Relaxed surfaces of Ti3B3N (Cmcm)

Miller indices refer to the conventional cell with roughly a = 3.2 Å, b = 27.7 Å, c = 3.0 Å. A slab's termination, or an adsorbate's site, needn't be the most stable one. Unless it was free, the lattice is the bulk crystal's, which may come from another functional.

A (010) slab (6 B, 2 N and 6 Ti atoms), relaxed in RPBE with the first 7 atoms held:
14
Lattice="3.0405 0 0 0 3.206 0 0 0 26.5897" pbc="T T F"
N 0.76 0 6.085
Ti 2.28 1.603 6.224
Ti 0.76 0 8.226
N 2.28 1.603 8.153
Ti 2.28 1.603 10.197
B 0.76 0 10.958
B 2.28 0 11.881
Ti 0.76 1.603 12.776
B 2.28 0 13.65
B 0.76 0 14.533
Ti 2.28 1.603 15.427
B 0.76 0 16.314
B 2.28 0 17.214
Ti 0.76 1.603 17.965

A (010) slab with O added as an adsorbate (24 B, 8 N, 1 O and 24 Ti atoms), relaxed in RPBE with the first 28 atoms held:
57
Lattice="0 6.4119 0 -6.0809 -3.206 0 0 0 26.5897" pbc="T T F"
N -5.321 0 6.085
N -2.28 0 6.085
N -5.321 3.206 6.085
N -2.28 3.206 6.085
Ti -3.801 -1.603 6.224
Ti -3.801 1.603 6.224
Ti -0.76 1.603 6.224
Ti -0.76 4.809 6.224
N -3.801 -1.603 8.153
Ti -5.321 0 8.226
Ti -2.28 0 8.226
N -3.801 1.603 8.153
N -0.76 1.603 8.153
Ti -5.321 3.206 8.226
Ti -2.28 3.206 8.226
N -0.76 4.809 8.153
Ti -3.801 -1.603 10.197
Ti -3.801 1.603 10.197
Ti -0.76 1.603 10.197
Ti -0.76 4.809 10.197
B -5.321 0 10.958
B -2.28 0 10.958
B -5.321 3.206 10.958
B -2.28 3.206 10.958
B -3.801 0 11.881
B -0.76 0 11.881
B -3.801 3.206 11.881
B -0.76 3.206 11.881
Ti -5.323 -1.603 12.771
Ti -5.318 1.603 12.779
Ti -2.279 1.603 12.771
Ti -2.283 4.809 12.779
B -3.801 0 13.651
B -0.76 -0.002 13.651
B -3.801 3.206 13.651
B -0.76 3.208 13.651
B -5.314 0.002 14.536
B -2.287 -0.002 14.536
B -5.314 3.204 14.536
B -2.287 3.208 14.536
Ti -3.8 -1.603 15.445
Ti -3.801 1.603 15.445
Ti -0.76 1.603 15.411
Ti -0.76 4.809 15.432
B -5.312 0.001 16.318
B -2.29 -0.001 16.318
B -5.312 3.205 16.318
B -2.29 3.207 16.318
B -0.76 0.047 17.146
B -0.76 3.159 17.146
B -3.8 0 17.26
B -3.801 3.206 17.26
Ti -5.334 -1.603 17.94
Ti -2.268 1.603 17.939
Ti -5.493 1.603 18.098
Ti -2.109 4.809 18.098
O -0.76 4.809 19.445

A (010) slab with O added as an adsorbate (24 B, 8 N, 1 O and 24 Ti atoms), relaxed in RPBE with the first 28 atoms held:
57
Lattice="0 6.4119 0 -6.0809 -3.206 0 0 0 26.5897" pbc="T T F"
N -5.321 0 6.085
N -2.28 0 6.085
N -5.321 3.206 6.085
N -2.28 3.206 6.085
Ti -3.801 -1.603 6.224
Ti -3.801 1.603 6.224
Ti -0.76 1.603 6.224
Ti -0.76 4.809 6.224
N -3.801 -1.603 8.153
Ti -5.321 0 8.226
Ti -2.28 0 8.226
N -3.801 1.603 8.153
N -0.76 1.603 8.153
Ti -5.321 3.206 8.226
Ti -2.28 3.206 8.226
N -0.76 4.809 8.153
Ti -3.801 -1.603 10.197
Ti -3.801 1.603 10.197
Ti -0.76 1.603 10.197
Ti -0.76 4.809 10.197
B -5.321 0 10.958
B -2.28 0 10.958
B -5.321 3.206 10.958
B -2.28 3.206 10.958
B -3.801 0 11.881
B -0.76 0 11.881
B -3.801 3.206 11.881
B -0.76 3.206 11.881
Ti -5.32 -1.601 12.776
Ti -5.32 1.601 12.776
Ti -2.281 1.605 12.776
Ti -2.281 4.807 12.776
B -0.76 0 13.646
B -3.802 0 13.651
B -3.799 3.206 13.651
B -0.76 3.206 13.651
B -5.321 0 14.539
B -2.278 0 14.527
B -5.324 3.206 14.527
B -2.28 3.206 14.539
Ti -3.801 -1.603 15.428
Ti -3.801 1.603 15.428
Ti -0.76 1.615 15.425
Ti -0.76 4.797 15.425
B -5.318 0 16.336
B -2.298 0 16.286
B -5.303 3.206 16.286
B -2.284 3.206 16.336
B -0.76 0 17.106
B -3.798 0 17.224
B -3.803 3.206 17.224
B -0.76 3.206 17.256
Ti -5.343 -1.641 17.966
Ti -5.343 1.641 17.966
Ti -2.259 1.565 17.966
Ti -2.259 4.847 17.966
O -0.76 0 18.637
